Relaxed structures: Si0.1875Ge0.8125/Si0.875Sn0.125 on Si0.875Sn0.125(001)

Each layer is strained to the substrate's lattice, and an alloy is one quasirandom cell.

Bulk Si0.1875Ge0.8125, strained in its (001) plane (26 Ge and 6 Si atoms), relaxed in r2SCAN+rVV10:
32
Lattice="7.8758 0 0 0 7.8758 0 0 0 11.2621" pbc="T T T"
Ge 3.939 3.937 0.716
Ge 7.875 3.937 0.715
Ge 3.97 7.875 0.734
Ge 7.844 7.875 0.734
Ge 1.965 0.026 2.141
Ge 1.964 3.91 2.14
Ge 5.911 3.965 2.142
Si 5.911 7.85 2.142
Ge 5.916 1.943 3.511
Si 1.959 1.972 3.538
Ge 1.959 5.903 3.538
Si 5.916 5.933 3.512
Ge 3.918 1.971 4.903
Ge 3.971 5.907 4.903
Ge 0.019 1.97 4.951
Ge 7.841 5.907 4.951
Si -0.001 0.001 6.321
Ge 3.937 0.001 6.321
Ge 3.968 3.939 6.338
Si 7.847 3.938 6.338
Ge 5.935 0.005 7.712
Ge 1.942 3.942 7.715
Si 5.934 3.934 7.713
Ge 1.94 7.872 7.713
Ge 1.961 1.964 9.145
Ge 5.915 1.996 9.114
Ge 1.962 5.911 9.145
Ge 5.915 5.88 9.114
Ge 3.952 1.967 10.553
Ge 7.862 1.967 10.564
Ge 3.944 5.908 10.553
Ge 7.871 5.908 10.564

A superlattice of the two layers (39 Ge, 52 Si and 5 Sn atoms), relaxed in r2SCAN:
96
Lattice="7.8758 0 0 0 7.8758 0 0 0 33.5808" pbc="T T T"
Ge 7.863 3.936 0.623
Ge 7.835 0.007 0.666
Ge 3.943 4.063 0.734
Ge 3.973 7.755 0.779
Ge 1.938 0.01 2.127
Ge 1.936 3.931 2.107
Ge 5.936 3.992 2.123
Si 5.935 7.827 2.137
Ge 5.913 1.947 3.478
Si 1.958 1.979 3.504
Ge 1.922 5.9 3.544
Si 5.951 5.932 3.531
Ge 0.017 1.973 4.932
Ge 3.916 1.974 4.884
Ge 3.968 5.906 4.884
Ge 7.842 5.906 4.995
Si 0 0.014 6.334
Ge 3.936 0.002 6.315
Ge 3.967 3.939 6.335
Si 7.847 3.926 6.354
Ge 1.942 0 7.726
Ge 5.932 0.009 7.724
Ge 1.943 3.936 7.728
Si 5.931 3.929 7.725
Ge 5.915 1.997 9.137
Ge 5.918 5.878 9.132
Ge 1.962 1.964 9.169
Ge 1.959 5.91 9.163
Ge 3.951 1.967 10.574
Ge 7.863 1.968 10.599
Ge 3.943 5.903 10.576
Ge 7.872 5.903 10.599
Ge 3.97 0.002 12.017
Ge 0.003 3.934 12.032
Ge 3.937 3.93 12.009
Ge 7.846 7.873 12.039
Ge 1.978 0.028 13.442
Si 5.899 7.853 13.438
Ge 1.979 3.903 13.461
Ge 5.899 3.957 13.451
Ge 5.907 1.932 14.833
Ge 1.987 5.909 14.848
Si 5.893 5.937 14.806
Si 1.973 1.959 14.867
Ge 7.834 5.915 16.2
Ge 0.018 1.953 16.269
Ge 3.925 1.954 16.27
Ge 3.984 5.915 16.266
Si 3.964 3.935 17.639
Si 7.855 3.971 17.595
Si 7.871 7.832 17.63
Si 3.949 7.871 17.673
Si 1.952 3.97 18.898
Si 5.93 3.944 18.991
Si 1.954 7.832 18.967
Si 5.931 7.857 19.001
Si 1.852 1.995 20.171
Si 6.03 1.964 20.3
Si 1.981 5.864 20.329
Si 5.902 5.898 20.379
Si 0.065 1.987 21.677
Sn 3.882 1.984 21.683
Si 0.029 5.878 21.673
Si 3.914 5.868 21.738
Si 0.145 7.858 22.959
Si 0.036 3.949 23.067
Si 3.786 7.765 23.108
Si 3.921 4.02 23.215
Sn 5.947 0.067 24.416
Si 5.957 3.886 24.424
Si 1.933 3.973 24.528
Si 1.917 7.831 24.519
Si 1.856 1.968 25.806
Si 6.037 2.099 25.905
Si 1.939 5.902 25.95
Sn 5.91 5.803 26.07
Si 0.037 2.003 27.32
Sn 3.919 1.996 27.321
Si 0.142 5.897 27.44
Si 3.779 5.892 27.456
Si 0.027 0.009 28.691
Si 0.059 3.948 28.741
Si 3.908 7.794 28.821
Si 3.88 4.03 28.871
Si 1.927 0.002 30.123
Si 5.945 3.984 30.074
Si 5.944 7.839 30.062
Si 1.928 3.947 30.192
Si 6.015 1.969 31.334
Si 1.855 1.954 31.447
Si 1.938 5.931 31.514
Si 5.935 5.916 31.486
Sn 3.969 1.958 32.848
Si 7.839 1.959 32.818
Si 3.94 5.925 32.83
Si 7.869 5.923 32.857
